Relaxed structures from a DFT study of a regular As-As bond near the interface of Al2O3 on As-terminated In0.5Ga0.5As(001)

They can include metastable forms and reference structures, such as a clean host or a free molecule. Learned potentials proposed many of the starting structures, and made any amorphous part.

A reaction's end (Al58As56Ga24H6In24O82), relaxed in HSE06:
250
Lattice="11.849 0 0 0 11.7451 0 -0.5169 -0.4714 31.2563" pbc="T T T"
As 7.963 2.107 0.229
As 4.168 4.74 0.216
As 0.915 0.741 0.251
As 8.125 7.765 0.286
As 10.673 4.865 0.403
H 5.27 5.773 0.389
As 0.681 6.528 0.494
As 9.611 9.712 0.646
As 3.473 9.365 0.674
In -0.026 2.787 1.562
In 5.811 8.751 1.56
Ga 2.669 11.501 1.61
Ga 8.543 0.032 1.736
In 5.743 2.962 1.67
Ga 2.642 5.753 1.895
Ga 9.025 5.955 1.865
In 11.715 8.637 1.872
As 4.138 1.332 3.001
As 10.107 1.413 3.098
As 7.406 4.431 3.099
As 4.216 7.218 3.175
As 7.276 10.203 3.201
As 1.44 4.145 3.285
As 1.41 10.157 3.295
As 10.171 7.31 3.501
In 5.683 -0.051 4.628
Ga 8.715 2.855 4.566
Ga 2.878 2.751 4.659
In 5.747 5.742 4.675
Ga 2.831 8.669 4.66
In 11.611 11.646 4.652
In 11.749 5.673 4.764
Ga 8.685 8.776 4.75
As 1.452 1.315 6.102
As 7.347 1.388 6.064
As 4.209 4.226 6.142
As 10.058 4.253 6.139
As 1.482 7.213 6.15
As 7.324 7.245 6.137
As 4.153 10.185 6.122
As 10.077 10.202 6.184
Ga 8.702 -0.066 7.573
In 5.803 2.803 7.63
In 11.715 2.8 7.563
Ga 2.835 5.73 7.57
Ga 8.713 5.775 7.585
In 5.753 8.729 7.594
In 11.703 8.685 7.599
Ga 2.792 11.62 7.613
As 10.107 1.351 9.025
As 1.444 4.295 9.023
As 4.193 7.199 9.021
As 7.356 10.2 9.039
As 4.183 1.341 9.083
As 7.366 4.316 9.081
As 10.089 7.226 9.067
As 1.442 10.149 9.086
In -0.174 -0.112 10.523
Ga 8.777 2.833 10.479
Ga 2.819 2.863 10.5
In -0.172 5.718 10.512
Ga 2.84 8.64 10.491
Ga 8.706 8.726 10.51
In 5.798 -0.111 10.558
In 5.747 5.773 10.553
As 1.413 1.431 11.927
As 1.47 7.157 11.938
As 7.412 1.417 11.966
As 10.123 4.224 12.006
As 4.17 4.297 12.042
As 7.347 7.245 11.994
As 4.242 10.073 11.951
As 10.063 10.191 11.989
Ga 2.841 -0.098 13.205
In -0.157 8.634 13.309
Ga 8.688 5.696 13.383
Ga 8.76 0 13.473
In 5.874 2.89 13.476
Ga 2.766 5.736 13.524
In -0.118 2.823 13.562
In 5.811 8.68 13.572
As 1.378 10.283 14.58
As 4.249 1.259 14.681
As 10.163 7.078 14.735
As 7.475 10.257 14.925
As 7.342 4.409 15.029
As 4.084 7.229 14.997
As 10.152 1.392 15.102
As 1.451 4.24 15.13
Ga 2.731 8.99 16.117
Ga 9.068 8.729 16.152
Ga 2.97 2.562 16.293
In 5.652 -0.175 16.36
In -0.1 11.446 16.392
Ga 8.728 2.953 16.489
In 11.558 5.733 16.504
In 5.591 5.778 16.618
H 6.17 8.734 16.881
As 7.202 7.739 17.373
As 0.782 7.976 17.39
H 8.446 0.323 17.722
As 2.081 0.589 17.714
As 7.338 1.357 17.778
As 4.605 3.572 17.774
As 10.748 9.499 17.827
As 3.724 10.473 17.823
As 9.958 4.49 18.226
H 1.218 7.788 18.829
O 4.704 7.419 18.851
H 3.912 7.955 18.922
Al 3.017 3.99 19.459
Al 6.225 7.895 19.644
O 9.532 11.429 19.747
O 1.389 4.656 19.778
O -0.008 1.894 19.904
Al -0.181 3.707 19.852
Al 8.63 5.861 19.977
O 6.849 6.142 19.973
Al 1.592 1.022 20.088
O 6.722 9.595 20.077
Al 7.453 1.666 20.236
O 9.341 7.395 20.264
O 4.505 0.351 20.364
Al 10.373 0.976 20.477
O 9.124 2.271 20.529
O 2.744 2.457 20.515
Al 8.261 10.523 20.469
O 6.083 2.723 20.743
O 3.791 5.131 20.656
Al 4.463 1.966 20.79
Al 5.599 10.854 20.77
O 7.134 0.081 21.009
Al 5.401 5.849 20.984
Al 2.094 5.826 21.094
O 1.187 -0.148 21.293
O 5.355 7.568 21.361
O 2.579 7.506 21.467
O 11.134 3.831 21.571
O 8.69 4.929 21.55
O 0.356 6.378 21.671
Al 9.925 8.179 21.656
O -0.279 8.909 21.904
O 9.092 9.782 21.851
Al 9.313 3.313 21.986
O 4.667 10.081 22.112
Al 4.013 8.371 22.164
O 10.53 0.678 22.252
O 6.212 5.103 22.433
Al 0.671 10.398 22.401
O 4.351 2.666 22.508
Al 6.156 3.31 22.476
Al 1.059 7.838 22.453
O 1.943 4.754 22.553
Al 0.141 4.953 22.647
O 7.779 2.533 22.652
Al 2.702 3.239 22.883
Al 7.9 5.853 22.885
O 9.187 7.15 22.981
O 1.973 9.391 23.061
Al 9.706 10.768 23.195
Al 11.407 1.799 23.324
O 1.235 2.398 23.335
O 10.104 2.968 23.643
Al 4.762 10.999 23.662
O 5.875 0.762 23.771
O 4.01 7.721 23.843
O 11.386 10.697 23.836
O 8.47 -0.017 24.005
Al 7.482 1.449 24.009
O 3.527 0.532 24.191
O 1.161 7.349 24.168
O 6.081 3.179 24.326
O 8.317 4.815 24.347
O 11.419 5.151 24.34
O 7.029 6.933 24.34
O 6.104 10.019 24.42
Al 4.634 1.954 24.484
O 9.004 9.391 24.517
Al 8.751 7.665 24.633
Al 2.534 8.585 24.648
O 3.199 3.295 24.672
Al 9.936 4.247 24.88
Al 5.328 7.17 24.855
O 3.741 9.98 24.921
O -0.052 1.36 25.011
Al 7.702 10.429 24.98
Al 6.652 4.704 25.07
Al 1.486 2.349 25.255
O 5.04 5.469 25.314
Al -0.162 -0.323 25.413
Al 0.756 6.102 25.363
Al 3.003 -0.296 25.735
O 7.889 1.656 25.794
Al 3.546 4.616 25.862
O 2.409 5.891 25.982
O 9.552 6.977 25.975
Al 5.31 9.851 26.045
O 1.332 10.723 25.964
O 2.434 1.291 26.341
O 4.924 1.997 26.297
O 0.956 3.645 26.274
O 9.846 3.432 26.439
O 5.313 8.096 26.37
O 2.208 8.432 26.394
O 10.302 0.027 26.502
Al 9.509 1.651 26.606
O 7.109 10.251 26.622
Al 6.555 2.374 26.731
O 6.826 4.135 26.721
O 4.415 11.124 26.923
O 0.253 6.707 26.96
Al 10.539 7.559 27.276
O 11.123 9.25 27.301
Al 1.111 9.548 27.397
O 3.464 3.849 27.494
Al 2.108 6.968 27.529
Al 3.487 2.032 27.579
Al 1.101 3.651 28.007
Al 10.613 10.826 28.017
Al 5.186 7.617 28.096
Al 9.679 3.704 28.291
Al 6.751 4.855 28.331
O 3.815 6.522 28.279
Al 7.685 10.015 28.284
O 9.367 1.928 28.371
O 6.892 2.025 28.394
O 8.401 8.461 28.391
O 0.452 11.122 28.407
O 6.575 6.585 28.465
O 1.843 2.128 28.663
O 11.336 4.101 28.682
O 1.663 5.294 28.727
O 1.748 8.441 28.718
O 9.037 11.117 28.739
Al 4.743 11.222 28.684
O 8.452 4.905 28.76
O 4.689 9.157 28.823
O 4.449 1.338 28.937
O 10.308 6.757 28.864
Al 3.608 4.888 29.004
O 6.54 11.17 29.036
Al 8.422 6.859 29.126
Al 7.985 0.813 29.197
O 5.424 4.096 29.199
O 2.965 11.039 29.212
Al -0.116 5.731 29.348
Al 1.54 0.456 29.38
Al 3.044 9.277 29.619
Al 5.685 2.362 29.684
H 9.506 9.435 30.47
